Relaxed point defects in PtIn2O4 (P21/c)

Each is one defect in a periodic cell, named by the atoms that it adds and removes. Nearby atoms may have rearranged, and its site needn't be the most stable one. Unless it was free, the lattice is the bulk crystal's, which may come from another functional.

O in place of one Pt atom (In24O49Pt11, charge -2), loosely relaxed in r2SCAN+rVV10:
84
Lattice="0 -10.8097 0 0.5531 -5.4049 -9.5818 10.082 -5.4049 -0.0368" pbc="T T T"
O 0.762 -15.025 -9.337
O 1.297 -9.082 -8.962
O 4.64 -14.451 -8.887
O 8.036 -14.482 -8.903
O 4.625 -9.062 -8.935
O 7.938 -9.068 -8.93
In 9.73 -13.166 -8.324
In 9.689 -18.842 -8.22
In 6.352 -13.322 -8.203
In 2.921 -7.9 -8.156
In 6.291 -7.869 -8.163
O 1.576 -14.721 -8.117
O 4.586 -17.273 -7.968
O 7.983 -17.302 -8.004
In 3.009 -13.201 -8.026
O 1.189 -11.902 -7.951
O 4.67 -11.843 -7.98
O 7.956 -11.845 -7.998
O 1.309 -6.692 -7.714
O 6.321 -14.558 -6.477
O 9.696 -14.53 -6.546
O 6.31 -9.179 -6.484
O 2.99 -9.186 -6.449
O 9.583 -9.169 -6.44
In 8.005 -15.972 -6.344
O 3.108 -14.532 -6.325
In 1.232 -10.575 -6.28
In 4.627 -10.584 -6.26
In 7.962 -10.606 -6.263
In 1.273 -5.19 -6.313
In 4.628 -16.002 -6.25
O 2.934 -11.79 -5.582
O 6.272 -6.377 -5.606
O 9.619 -17.144 -5.508
O 6.272 -11.729 -5.48
O 9.612 -11.741 -5.502
O 2.953 -6.308 -5.417
Pt 10.34 -8.114 -4.856
Pt 6.987 -13.52 -4.836
Pt 0.281 -8.114 -4.833
Pt 3.633 -8.111 -4.801
Pt 6.971 -8.12 -4.849
Pt 3.7 -13.49 -4.74
O 7.667 -15.33 -4.265
O 1.027 -9.894 -4.174
O 1.002 -4.481 -4.175
O 4.347 -9.896 -4.143
O 7.707 -9.85 -4.084
O 4.383 -15.253 -4.024
In 9.348 -16.453 -3.376
In 9.391 -11.073 -3.417
In 2.648 -11.046 -3.395
In 6.016 -11.021 -3.354
In 2.635 -5.62 -3.355
In 6.023 -5.647 -3.392
O 0.965 -12.461 -3.198
O 7.64 -12.448 -3.191
O 0.959 -7.092 -3.152
O 7.629 -7.073 -3.226
O 4.327 -12.408 -3.105
O 4.291 -7.067 -3.149
O 9.26 -14.955 -2.025
O 2.681 -9.79 -1.666
O 6.019 -9.755 -1.651
O 9.44 -9.84 -1.716
O 6.013 -4.373 -1.681
O 2.631 -4.362 -1.643
In 4.311 -13.762 -1.471
In 7.682 -13.741 -1.487
In 0.894 -8.47 -1.482
In 7.715 -8.388 -1.527
In 4.294 -8.323 -1.424
In 0.914 -2.867 -1.443
O 9.275 -7.197 -0.85
O 2.624 -12.568 -0.718
O 5.983 -12.589 -0.723
O 9.366 -12.614 -0.668
O 6.003 -7.205 -0.738
O 2.553 -7.237 -0.644
Pt 6.709 -5.42 -0.056
Pt 3.352 -10.816 -0.017
Pt 6.731 -10.827 -0.034
Pt 0.002 -5.443 -0.016
Pt 3.332 -5.431 -0.023

O in place of one Pt atom (In24O49Pt11, charge -4), loosely relaxed in r2SCAN+rVV10:
84
Lattice="0 -10.8097 0 0.5531 -5.4049 -9.5818 10.082 -5.4049 -0.0368" pbc="T T T"
Pt 10.592 -16.115 -9.58
Pt 7.366 -10.799 -9.605
Pt 3.937 -10.916 -9.54
O 1.142 -8.797 -9.183
In 10.1 -11.915 -9.132
O 7.955 -14.569 -9.009
O 4.65 -9.135 -8.955
O 8.089 -19.854 -8.895
O 4.639 -14.558 -8.714
O 1.311 -14.38 -8.308
In 2.863 -7.994 -8.293
In 6.482 -13.355 -8.172
In 6.285 -7.974 -8.17
O 4.546 -17.417 -7.989
O 7.802 -17.242 -7.974
O 4.801 -11.923 -7.966
O 8.141 -11.818 -8
O 1.374 -11.6 -7.963
In 9.696 -18.53 -7.924
In 2.964 -13.155 -7.907
O 1.434 -6.569 -7.663
In 4.683 -15.986 -6.475
O 6.342 -9.278 -6.514
O 3.011 -9.143 -6.493
O 6.383 -14.568 -6.424
O 9.715 -14.576 -6.386
O 9.558 -9.263 -6.39
O 3.127 -14.579 -6.292
In 4.618 -10.601 -6.32
In 1.33 -5.02 -6.347
In 8.095 -15.98 -6.233
In 8.026 -10.72 -6.159
In 1.255 -10.522 -6.201
O 9.695 -17.425 -5.96
O 2.978 -11.92 -5.805
O 6.208 -6.334 -5.563
O 6.276 -11.798 -5.49
O 9.792 -11.696 -5.362
O 3.04 -6.192 -5.365
Pt 6.904 -8.135 -4.881
Pt 7.004 -13.561 -4.757
Pt 10.329 -8.169 -4.845
Pt 3.627 -8.079 -4.823
Pt 3.695 -13.484 -4.713
Pt 0.337 -8.153 -4.717
O 7.72 -15.396 -4.188
O 4.223 -9.936 -4.236
O 0.943 -10.013 -4.108
O 7.678 -9.845 -4.092
O 0.932 -4.33 -3.695
O 4.299 -4.265 -3.617
In 5.94 -10.973 -3.427
In 5.976 -5.606 -3.422
O 0.958 -12.463 -3.281
In 9.396 -11.24 -3.285
O 7.471 -7.109 -3.255
In 2.599 -5.688 -3.294
In 2.585 -11.056 -3.232
O 4.294 -12.369 -3.119
O 7.524 -12.388 -3.141
O 4.288 -7.09 -3.127
O 1.033 -7.135 -2.995
In 9.367 -16.405 -2.799
O 9.206 -14.397 -2.303
O 9.194 -9.962 -1.675
O 5.853 -9.79 -1.68
In 0.913 -3.111 -1.712
In 4.311 -13.903 -1.575
O 2.802 -9.738 -1.617
In 7.569 -8.53 -1.578
O 6.133 -4.405 -1.641
O 2.618 -4.507 -1.524
O 9.182 -7.32 -1.393
In 7.659 -13.562 -1.34
In 4.278 -8.253 -1.329
In 0.84 -8.64 -1.059
O 0.432 -10.699 -0.905
O 2.661 -12.63 -0.84
O 5.849 -12.679 -0.667
O 6.027 -7.169 -0.69
O 2.561 -7.291 -0.518
O 9.389 -12.56 -0.423
Pt 3.388 -10.884 -0.022
Pt 6.558 -10.856 -0.038

O in place of one In atom (In23O49Pt12, charge -1), loosely relaxed in r2SCAN+rVV10:
84
Lattice="0 -10.8097 0 0.5531 -5.4049 -9.5818 10.082 -5.4049 -0.0368" pbc="T T T"
Pt 7.262 -16.238 -9.603
Pt 0.551 -10.811 -9.523
O 4.671 -14.49 -8.966
O 1.273 -14.444 -8.989
O 7.959 -14.472 -8.92
O 4.667 -9.074 -8.895
O 8.047 -9.088 -8.908
O 1.309 -9.03 -8.862
In 2.951 -13.361 -8.158
In 9.627 -13.359 -8.23
In 6.276 -13.288 -8.166
In 9.712 -18.743 -8.127
In 2.968 -7.88 -8.103
In 6.335 -7.918 -8.149
O 4.62 -17.292 -8.006
O 7.969 -17.285 -7.984
O 4.599 -11.878 -7.953
O 7.959 -11.9 -7.983
O 1.11 -6.395 -7.984
O 1.276 -11.893 -7.93
O 0.567 -5.531 -6.945
O 6.364 -14.55 -6.462
O 9.729 -14.546 -6.465
O 6.379 -9.186 -6.454
O 3.178 -14.431 -6.421
O 3.031 -9.182 -6.44
In 4.558 -16.006 -6.313
In 7.976 -15.994 -6.292
In 1.307 -10.593 -6.258
In 4.686 -10.602 -6.25
In 8.154 -10.578 -6.316
O 9.473 -8.933 -6.32
O 9.662 -17.113 -5.552
O 2.965 -6.464 -5.581
O 2.971 -11.712 -5.459
O 6.361 -11.723 -5.518
O 6.27 -6.348 -5.548
O 9.415 -11.948 -5.274
Pt 10.333 -18.867 -4.773
Pt 3.735 -13.457 -4.788
Pt 7.021 -13.499 -4.821
Pt 0.33 -8.111 -4.774
Pt 3.713 -8.121 -4.808
Pt 6.988 -8.112 -4.821
O 4.393 -15.267 -4.177
O 7.723 -15.287 -4.154
O 1.07 -9.868 -4.153
O 4.407 -9.892 -4.062
O 7.724 -9.852 -4.089
In 2.572 -5.523 -3.654
O 0.879 -4.251 -3.692
In 9.396 -16.431 -3.419
In 6.043 -11.046 -3.359
In 5.996 -5.631 -3.398
In 2.694 -11.043 -3.341
In 9.35 -11.021 -3.289
O 0.965 -7.032 -3.168
O 4.276 -7.015 -3.183
O 7.652 -7.039 -3.189
O 7.648 -12.487 -3.133
O 0.982 -12.397 -3.12
O 4.345 -12.449 -3.081
O 9.438 -15.141 -1.738
O 2.675 -9.757 -1.655
O 6.039 -9.768 -1.653
O 2.76 -4.428 -1.694
O 6.075 -4.373 -1.672
O 9.309 -9.79 -1.558
In 1.002 -3.06 -1.55
In 0.991 -8.282 -1.456
In 4.33 -8.325 -1.503
In 7.679 -8.329 -1.492
In 4.335 -13.768 -1.426
In 7.71 -13.753 -1.438
O 9.38 -7.213 -0.755
O 6.007 -12.619 -0.676
O 9.355 -12.549 -0.715
O 2.652 -7.196 -0.666
O 5.995 -7.18 -0.73
O 2.592 -1.822 -0.659
Pt 10.061 -16.219 -0.102
Pt 3.353 -10.844 -0.041
Pt 3.391 -5.434 -0.023
Pt 6.748 -5.432 -0.039

O in place of one In atom (In23O49Pt12, charge -3), loosely relaxed in r2SCAN+rVV10:
84
Lattice="0 -10.8097 0 0.5531 -5.4049 -9.5818 10.082 -5.4049 -0.0368" pbc="T T T"
Pt 0.556 -10.834 -9.493
O 1.268 -14.453 -8.98
O 4.7 -14.474 -8.958
O 7.996 -14.432 -8.901
O 1.342 -9.091 -8.86
O 8.02 -9.065 -8.924
O 4.61 -9.027 -8.902
In 2.956 -13.373 -8.168
In 6.304 -13.253 -8.184
In 9.719 -13.284 -8.214
In 6.313 -7.917 -8.179
In 9.706 -18.737 -8.119
O 4.708 -17.246 -8.101
O 1.185 -6.476 -8.086
O 7.955 -17.284 -8.001
In 2.906 -7.713 -8.043
O 1.301 -11.916 -7.911
O 4.599 -11.875 -7.933
O 7.971 -11.838 -7.944
O 6.376 -14.526 -6.48
O 9.689 -14.544 -6.476
O 3.036 -9.206 -6.486
O 6.344 -9.164 -6.45
In 4.634 -15.954 -6.413
O 3.108 -14.477 -6.438
O 9.455 -8.942 -6.358
In 7.993 -15.989 -6.31
In 1.306 -10.558 -6.271
In 8.091 -10.504 -6.256
In 4.664 -10.599 -6.23
O 3.174 -6.564 -5.844
O 9.665 -17.116 -5.609
O 6.286 -6.336 -5.572
O 0.842 -5.652 -5.641
O 6.37 -11.696 -5.491
O 2.963 -11.7 -5.44
O 9.651 -11.716 -5.277
Pt 3.693 -13.481 -4.815
Pt 7.026 -13.497 -4.824
Pt 10.32 -13.533 -4.777
Pt 3.73 -8.164 -4.85
Pt 6.974 -8.091 -4.798
Pt 10.297 -8.049 -4.747
O 4.309 -15.314 -4.252
O 7.68 -15.298 -4.166
O 1.021 -9.891 -4.162
O 4.377 -9.899 -3.974
O 7.717 -9.841 -4.044
In 2.387 -5.54 -4.02
O 0.832 -4.142 -3.504
In 9.373 -16.431 -3.425
In 5.92 -5.63 -3.431
In 2.657 -11.065 -3.324
In 6.033 -11.048 -3.325
O 7.674 -12.472 -3.158
In 9.35 -10.993 -3.178
O 4.231 -7.012 -3.234
O 7.614 -7.005 -3.168
O 4.352 -12.473 -3.123
O 0.957 -12.378 -3.101
O 0.922 -7.044 -3.139
O 9.402 -15.12 -1.753
O 2.658 -9.721 -1.681
O 2.773 -4.449 -1.712
O 6.058 -4.375 -1.692
O 6.05 -9.731 -1.647
In 4.314 -8.3 -1.55
In 7.706 -13.763 -1.462
O 9.271 -9.785 -1.475
In 7.687 -8.294 -1.472
In 1.027 -3.067 -1.514
In 4.311 -13.779 -1.444
In 0.976 -8.291 -1.441
O 9.398 -7.214 -0.792
O 2.63 -12.588 -0.741
O 6.016 -12.587 -0.731
O 9.327 -12.561 -0.712
O 5.98 -7.165 -0.726
O 2.657 -7.202 -0.649
Pt 0.008 -10.836 -0.076
Pt 3.39 -10.814 -0.097
Pt 6.724 -10.805 -0.025
Pt 3.381 -5.422 -0.026
Pt 6.734 -5.411 -0.035

O in place of one In atom (In23O49Pt12, charge -5), loosely relaxed in r2SCAN+rVV10:
84
Lattice="0 -10.8097 0 0.5531 -5.4049 -9.5818 10.082 -5.4049 -0.0368" pbc="T T T"
Pt 10.618 -16.188 -9.586
Pt 3.914 -10.818 -9.569
Pt 7.328 -16.271 -9.547
Pt 7.299 -10.841 -9.52
O 1.12 -14.362 -9.219
O 4.693 -14.504 -9.138
O 7.995 -14.468 -8.911
O 8.11 -9.074 -8.854
O 4.633 -9.085 -8.725
O 1.274 -9.199 -8.488
In 2.895 -13.475 -8.18
In 6.175 -13.386 -8.1
In 9.64 -13.311 -8.115
In 6.368 -7.932 -8.086
O 8.072 -17.383 -7.969
O 4.716 -17.264 -8.011
O 1.229 -11.889 -8.013
O 4.567 -11.886 -7.978
In 2.866 -7.728 -7.972
O 7.872 -11.932 -7.87
O 1.071 -6.378 -7.874
In 9.854 -18.892 -7.793
O 1.59 -14.254 -6.74
O 4.147 -14.112 -6.628
O 6.608 -14.645 -6.482
O 9.61 -14.642 -6.469
In 1.314 -10.538 -6.376
In 4.632 -10.536 -6.372
O 6.335 -9.207 -6.373
O 3.013 -9.136 -6.365
In 8.042 -16.122 -6.271
In 4.705 -16.063 -6.235
In 7.915 -10.743 -6.088
O 9.278 -9.197 -6.136
O 2.976 -6.499 -5.899
In 1.274 -5.238 -5.815
O 9.72 -17.226 -5.655
O 6.339 -6.466 -5.566
O 6.189 -11.765 -5.407
O 9.613 -11.794 -5.375
O 3.049 -11.632 -5.417
Pt 7.02 -13.577 -4.795
Pt 10.308 -13.605 -4.845
Pt 3.929 -13.404 -4.791
Pt 3.679 -8.047 -4.752
Pt 6.977 -8.177 -4.707
Pt 10.195 -8.12 -4.647
O 4.514 -15.245 -4.263
O 0.963 -9.97 -4.197
O 7.719 -15.365 -4.14
O 7.663 -9.96 -3.947
O 0.821 -4.388 -3.8
O 4.336 -9.696 -3.737
In 9.365 -16.527 -3.399
In 2.638 -11.006 -3.362
In 5.95 -11.073 -3.271
O 0.959 -7.162 -3.294
In 5.922 -5.618 -3.316
In 9.384 -11.174 -3.151
O 4.377 -7.034 -3.163
O 7.535 -12.56 -3.112
O 1.009 -12.443 -3.077
O 7.595 -7.046 -3.086
O 4.227 -12.429 -2.956
O 9.397 -15.213 -1.752
O 2.574 -9.81 -1.617
O 6.083 -9.81 -1.561
O 9.332 -9.709 -1.581
In 4.313 -8.358 -1.587
In 1 -8.246 -1.567
O 6.109 -4.366 -1.585
O 2.771 -4.347 -1.609
In 1.059 -3.137 -1.563
In 7.683 -8.312 -1.389
In 4.315 -13.781 -1.321
In 7.771 -13.753 -1.348
O 9.378 -12.332 -1.134
O 6.02 -12.641 -0.619
O 9.456 -7.284 -0.643
O 2.641 -7.195 -0.643
O 5.966 -7.176 -0.624
O 2.537 -1.86 -0.52
Pt 10.03 -5.42 -0.072
Pt 3.33 -10.865 -0.026

O in place of one In atom (In23O49Pt12, charge -2, atomic moments summing to 0.9 μB), loosely relaxed in r2SCAN+rVV10:
84
Lattice="0 -10.8097 0 0.5531 -5.4049 -9.5818 10.082 -5.4049 -0.0368" pbc="T T T"
Pt 10.624 -16.245 -9.55
O 1.266 -14.461 -8.961
O 4.684 -14.486 -8.941
O 7.989 -14.438 -8.902
O 1.325 -9.1 -8.892
O 8.007 -9.065 -8.908
O 4.616 -9.038 -8.915
In 2.947 -13.37 -8.158
In 6.298 -13.263 -8.177
In 9.704 -13.296 -8.229
In 6.298 -7.899 -8.187
In 9.699 -18.741 -8.117
O 4.659 -17.26 -8.059
In 2.895 -7.764 -8.099
O 1.193 -6.511 -8.079
O 7.951 -17.279 -7.996
O 7.965 -11.844 -7.951
O 1.289 -11.913 -7.927
O 4.597 -11.879 -7.945
O 6.38 -14.532 -6.472
O 9.717 -14.528 -6.473
O 3.022 -9.18 -6.469
O 6.305 -9.144 -6.457
In 4.614 -15.952 -6.387
O 3.124 -14.463 -6.423
O 9.485 -8.996 -6.362
In 7.995 -15.988 -6.306
In 1.296 -10.571 -6.277
In 4.649 -10.601 -6.252
In 8.041 -10.487 -6.296
O 3.107 -6.514 -5.707
O 9.662 -17.128 -5.61
O 6.273 -6.329 -5.555
O 0.9 -5.642 -5.642
O 2.949 -11.7 -5.451
O 6.356 -11.703 -5.51
O 9.713 -11.685 -5.367
Pt 3.71 -13.462 -4.809
Pt 7.047 -13.49 -4.836
Pt 0.282 -8.097 -4.765
Pt 3.712 -8.141 -4.829
Pt 6.963 -8.093 -4.81
Pt 10.296 -8.058 -4.757
O 4.352 -15.283 -4.225
O 7.713 -15.284 -4.166
O 1.002 -9.868 -4.156
O 7.718 -9.856 -4.083
O 4.373 -9.889 -4.028
In 2.483 -5.514 -3.8
O 0.835 -4.175 -3.538
In 9.372 -16.445 -3.409
In 5.953 -5.625 -3.419
In 2.659 -11.059 -3.332
In 6.028 -11.045 -3.345
O 7.688 -12.468 -3.169
In 9.337 -11.003 -3.19
O 4.244 -7.009 -3.207
O 7.621 -7.022 -3.18
O 4.355 -12.455 -3.119
O 0.963 -12.379 -3.126
O 0.931 -7.036 -3.147
O 9.4 -15.13 -1.738
O 2.667 -9.732 -1.68
O 6.046 -9.739 -1.659
O 2.772 -4.449 -1.712
O 6.06 -4.371 -1.688
In 4.32 -13.77 -1.45
In 7.705 -13.763 -1.458
O 9.263 -9.786 -1.499
In 4.32 -8.307 -1.52
In 7.679 -8.297 -1.468
In 1.012 -3.062 -1.535
In 0.972 -8.305 -1.437
O 2.627 -12.595 -0.759
O 9.394 -7.207 -0.805
O 6.018 -12.587 -0.732
O 9.329 -12.574 -0.721
O 2.649 -7.207 -0.655
O 5.982 -7.166 -0.723
Pt 0.014 -10.842 -0.066
Pt 3.382 -10.825 -0.085
Pt 6.723 -10.809 -0.03
Pt 3.386 -5.429 -0.03
Pt 6.729 -5.41 -0.031

O in place of one In atom (In23O49Pt12, charge -4, atomic moments summing to 0.9 μB), loosely relaxed in r2SCAN+rVV10:
84
Lattice="0 -10.8097 0 0.5531 -5.4049 -9.5818 10.082 -5.4049 -0.0368" pbc="T T T"
Pt 3.955 -16.195 -9.589
Pt 7.318 -16.217 -9.572
Pt 3.907 -10.785 -9.49
Pt 7.312 -10.792 -9.531
O 1.228 -14.354 -9.061
O 4.669 -14.412 -8.981
O 8.077 -19.815 -8.902
O 8.025 -14.437 -8.876
O 1.299 -8.958 -8.793
O 4.645 -9.018 -8.77
In 6.271 -13.328 -8.134
In 9.694 -13.208 -8.09
O 8.059 -17.31 -7.997
O 4.743 -17.248 -8.019
In 2.895 -13.354 -8.026
O 1.186 -11.745 -8.044
In 6.368 -7.917 -8.047
In 2.939 -7.751 -7.974
In 9.755 -18.774 -7.925
O 4.577 -11.908 -7.859
O 7.907 -11.893 -7.894
O 1.184 -6.288 -7.918
O 3.44 -14.697 -6.454
O 9.711 -14.65 -6.522
O 6.394 -14.629 -6.467
O 1.298 -13.731 -6.512
O 2.95 -9.265 -6.41
O 6.346 -9.273 -6.373
In 8.015 -15.997 -6.318
O 9.228 -9.231 -6.283
In 1.29 -10.702 -6.224
In 4.61 -10.612 -6.163
In 4.739 -16.243 -6.139
In 7.94 -10.812 -6.055
In 1.419 -5.11 -6.021
O 2.954 -6.637 -5.917
O 6.439 -6.559 -5.672
O 9.584 -17.173 -5.519
O 9.728 -11.859 -5.548
O 2.962 -11.816 -5.373
O 6.204 -11.823 -5.367
Pt 3.797 -13.618 -4.77
Pt 6.979 -13.606 -4.782
Pt 0.29 -8.226 -4.818
Pt 3.657 -8.176 -4.792
Pt 10.135 -8.176 -4.77
Pt 7.039 -8.228 -4.733
O 4.52 -15.386 -4.183
O 7.667 -15.398 -4.154
O 1.019 -9.991 -4.116
O 4.366 -9.92 -3.979
O 0.857 -4.447 -4.05
O 7.71 -10.003 -3.945
In 9.363 -16.439 -3.372
In 2.657 -11.116 -3.287
O 0.96 -7.201 -3.257
O 7.631 -12.568 -3.159
In 9.487 -11.171 -3.215
In 6.002 -11.106 -3.21
O 4.455 -7.198 -3.204
In 5.958 -5.71 -3.243
O 0.89 -12.525 -3.129
O 4.301 -12.534 -3.066
O 7.675 -7.082 -3.122
O 9.406 -15.126 -1.716
O 9.392 -9.656 -1.691
O 2.665 -9.757 -1.632
O 6.041 -9.736 -1.577
O 6.12 -4.351 -1.595
In 4.295 -8.26 -1.457
In 1.02 -8.231 -1.484
O 2.732 -4.323 -1.525
In 4.337 -13.799 -1.351
In 7.756 -13.698 -1.38
In 7.714 -8.323 -1.402
In 1.063 -2.992 -1.403
O 9.396 -12.345 -1.016
O 6.018 -12.568 -0.69
O 9.383 -7.16 -0.667
O 6.013 -7.127 -0.664
O 2.644 -12.546 -0.619
O 2.625 -7.152 -0.557
Pt 10.056 -16.157 -0.055
Pt 10.069 -10.688 -0.055

Pt in place of one O atom (In24O47Pt13, charge -2), relaxed in r2SCAN+rVV10:
84
Lattice="0 -10.8097 0 0.5531 -5.4049 -9.5818 10.082 -5.4049 -0.0368" pbc="T T T"
Pt 3.931 -16.168 -9.558
Pt 7.249 -16.202 -9.582
Pt 7.272 -10.798 -9.563
Pt 0.594 -16.201 -9.532
O 1.374 -14.473 -8.877
O 7.975 -14.431 -8.917
O 4.56 -14.332 -8.947
O 1.352 -8.971 -8.853
O 4.629 -9.046 -8.803
O 8.027 -9.102 -8.733
Pt 1.45 -11.148 -8.541
In 9.794 -18.532 -8.082
In 6.283 -13.284 -8.145
In 9.69 -13.315 -8.137
In 6.337 -7.896 -8.128
In 2.916 -13.212 -8.007
O 7.964 -11.884 -7.981
O 4.678 -11.818 -7.976
In 2.959 -7.836 -8.029
O 4.629 -17.24 -7.936
O 7.907 -17.227 -7.928
O 1.25 -6.424 -7.897
O 6.291 -14.611 -6.494
O 9.603 -14.579 -6.458
O 3.038 -14.577 -6.382
In 7.999 -10.529 -6.372
O 3.014 -9.153 -6.359
O 6.305 -9.146 -6.416
O 9.752 -9.133 -6.441
In 4.632 -16.025 -6.191
In 7.982 -15.981 -6.22
In 4.622 -10.587 -6.241
In 1.321 -5.163 -6.228
In 1.26 -10.655 -6.117
O 6.284 -11.778 -5.582
O 9.653 -11.782 -5.596
O 2.953 -6.4 -5.515
O 6.307 -6.332 -5.46
O 9.595 -17.188 -5.407
O 2.998 -11.765 -5.378
Pt 6.953 -13.546 -4.844
Pt 0.284 -8.157 -4.823
Pt 3.72 -8.116 -4.777
Pt 7.016 -8.113 -4.806
Pt 3.688 -13.542 -4.72
Pt 0.343 -2.722 -4.743
O 7.727 -9.927 -4.267
O 1.12 -4.522 -4.158
O 1.017 -9.904 -4.094
O 4.332 -4.531 -4.054
O 7.724 -15.251 -4.048
O 4.413 -9.875 -4.039
In 9.436 -11.043 -3.563
In 6.085 -11.041 -3.381
In 9.405 -16.488 -3.33
In 2.698 -11.044 -3.291
In 6.036 -5.609 -3.342
O 7.602 -12.549 -3.221
O 1.025 -7.193 -3.222
O 4.451 -7.075 -3.186
O 7.665 -7.019 -3.175
In 2.672 -5.756 -3.216
O 1.016 -12.466 -3.091
O 4.362 -12.46 -3.106
O 9.352 -9.211 -2.099
O 9.466 -15.229 -1.667
O 6.066 -9.75 -1.669
O 2.678 -9.749 -1.617
O 5.985 -4.36 -1.612
O 2.711 -4.298 -1.625
In 7.672 -13.869 -1.516
In 4.357 -8.361 -1.509
In 4.336 -13.695 -1.389
In 0.996 -8.277 -1.376
In 7.658 -8.217 -1.426
In 0.983 -2.898 -1.323
Pt 9.305 -10.959 -1.073
O 2.736 -6.985 -1.089
O 6.037 -12.614 -0.66
O 5.956 -7.131 -0.707
O 9.225 -12.887 -0.622
O 2.68 -12.539 -0.633
O 9.328 -7.117 -0.604
Pt 3.406 -5.381 -0.034

Pt in place of one In atom (In23O48Pt13, charge +1), loosely relaxed in r2SCAN+rVV10:
84
Lattice="0 -10.8097 0 0.5531 -5.4049 -9.5818 10.082 -5.4049 -0.0368" pbc="T T T"
Pt 3.923 -16.198 -9.593
Pt 7.275 -10.8 -9.604
Pt 0.563 -16.167 -9.541
O 1.284 -14.387 -8.944
O 4.624 -14.442 -8.868
O 8.007 -14.438 -8.918
O 1.282 -8.993 -8.871
O 4.625 -9.027 -8.906
O 8.006 -9.036 -8.903
In 9.673 -18.699 -8.18
In 6.296 -13.283 -8.162
In 6.298 -7.875 -8.168
In 2.923 -13.293 -8.124
In 9.661 -13.254 -8.142
In 2.948 -7.849 -8.122
O 7.963 -17.267 -7.97
O 4.602 -17.25 -7.96
O 4.57 -11.856 -7.967
O 7.943 -11.853 -7.964
O 1.212 -11.85 -7.948
O 1.249 -6.343 -7.872
O 6.333 -14.563 -6.456
O 9.69 -14.569 -6.46
O 9.786 -9.273 -6.459
O 6.323 -9.156 -6.461
O 2.871 -14.667 -6.435
O 2.937 -9.174 -6.45
In 4.626 -15.977 -6.268
In 7.976 -16 -6.26
In 4.605 -10.585 -6.265
In 7.967 -10.582 -6.278
In 1.243 -10.6 -6.236
Pt 1.238 -5.24 -6.117
O 9.746 -11.782 -5.603
O 9.632 -17.17 -5.503
O 2.9 -11.773 -5.501
O 6.268 -11.747 -5.509
O 6.267 -6.358 -5.496
O 2.875 -6.339 -5.541
Pt 3.596 -13.558 -4.825
Pt 7.008 -13.508 -4.826
Pt 0.302 -8.122 -4.795
Pt 3.572 -8.119 -4.816
Pt 7.016 -8.121 -4.824
Pt 0.289 -2.716 -4.805
O 7.755 -9.904 -4.162
O 1.026 -4.509 -4.231
O 4.341 -15.316 -4.135
O 7.719 -15.279 -4.133
O 0.983 -9.882 -4.09
O 4.346 -9.86 -4.142
In 9.368 -16.442 -3.363
In 2.654 -11.045 -3.356
In 6.014 -11.029 -3.382
In 6.02 -5.645 -3.368
In 9.368 -11.058 -3.335
In 2.68 -5.648 -3.306
O 0.931 -12.468 -3.159
O 4.301 -12.485 -3.211
O 7.671 -12.462 -3.188
O 4.296 -7.08 -3.182
O 7.675 -7.072 -3.178
O 0.956 -7.035 -3.167
O 9.419 -15.162 -1.661
O 2.695 -9.756 -1.659
O 6.061 -9.755 -1.673
O 9.448 -9.722 -1.693
O 6.051 -4.353 -1.668
O 2.666 -4.321 -1.659
In 4.345 -13.728 -1.461
In 7.708 -13.735 -1.469
In 0.989 -8.316 -1.454
In 4.342 -8.334 -1.45
In 7.71 -8.316 -1.446
In 0.978 -2.864 -1.398
O 9.363 -12.53 -0.761
O 6.011 -12.57 -0.723
O 2.655 -12.55 -0.705
O 2.649 -7.159 -0.709
O 5.994 -7.159 -0.716
O 9.354 -7.134 -0.674
Pt 6.735 -10.805 -0.028
Pt 0.009 -5.373 0
Pt 3.347 -5.39 -0.017

Pt in place of one In atom (In23O48Pt13, charge -1), loosely relaxed in r2SCAN+rVV10:
84
Lattice="0 -10.8097 0 0.5531 -5.4049 -9.5818 10.082 -5.4049 -0.0368" pbc="T T T"
Pt 10.59 -16.278 -9.579
Pt 7.256 -16.23 -9.602
Pt 3.959 -10.85 -9.573
Pt 7.283 -10.823 -9.597
O 1.278 -14.483 -8.972
O 4.643 -14.492 -8.893
O 7.966 -14.461 -8.886
O 1.281 -9.128 -8.925
O 4.646 -9.061 -8.894
O 8.014 -9.075 -8.87
In 2.926 -13.35 -8.175
In 6.29 -13.278 -8.161
In 9.681 -13.305 -8.222
In 2.908 -7.868 -8.202
In 6.301 -7.894 -8.162
In 9.7 -18.766 -8.136
O 1.218 -6.561 -8.095
O 4.609 -17.284 -8.011
O 7.962 -17.291 -7.981
O 7.959 -11.865 -7.951
O 1.264 -11.927 -7.935
O 4.584 -11.91 -7.911
O 6.338 -14.552 -6.459
O 9.699 -14.529 -6.475
O 2.97 -9.151 -6.478
O 6.364 -9.173 -6.459
O 2.938 -14.581 -6.433
In 4.636 -15.974 -6.34
In 7.996 -15.982 -6.303
In 1.265 -10.566 -6.284
In 4.628 -10.565 -6.263
O 9.823 -9.175 -6.338
In 8.054 -10.581 -6.25
Pt 1.33 -5.073 -6.034
O 9.667 -17.163 -5.605
O 2.942 -6.314 -5.629
O 2.914 -11.711 -5.484
O 6.305 -11.718 -5.501
O 9.812 -11.624 -5.472
O 6.276 -6.348 -5.547
Pt 3.632 -13.493 -4.833
Pt 7.014 -13.496 -4.828
Pt 0.309 -8.056 -4.804
Pt 3.593 -8.075 -4.839
Pt 7.007 -8.104 -4.831
Pt 0.283 -2.639 -4.656
O 4.366 -15.264 -4.183
O 7.706 -15.285 -4.169
O 7.734 -9.864 -4.118
O 0.971 -9.844 -4.14
O 4.35 -9.823 -4.126
In 2.577 -5.5 -3.491
In 9.359 -16.428 -3.409
In 2.648 -11.017 -3.371
In 6.014 -11.015 -3.378
In 5.979 -5.632 -3.406
O 0.867 -4.144 -3.408
In 9.362 -11.019 -3.274
O 7.668 -12.456 -3.179
O 4.326 -12.445 -3.193
O 0.963 -7.019 -3.158
O 4.234 -7.007 -3.197
O 7.629 -7.038 -3.186
O 0.946 -12.339 -3.085
O 9.386 -15.149 -1.72
O 6.012 -9.76 -1.659
O 2.687 -9.747 -1.676
O 6.058 -4.377 -1.674
O 2.804 -4.426 -1.627
In 7.698 -13.765 -1.472
In 4.345 -13.742 -1.475
O 9.2 -9.84 -1.524
In 0.968 -8.331 -1.47
In 4.316 -8.311 -1.494
In 7.663 -8.324 -1.47
In 0.961 -3.056 -1.508
O 2.641 -12.609 -0.771
O 9.366 -7.22 -0.8
O 6.013 -12.605 -0.72
O 9.327 -12.622 -0.718
O 2.643 -7.198 -0.675
O 5.98 -7.175 -0.716
Pt 3.365 -10.836 -0.059
Pt 0.014 -0.055 -0.071
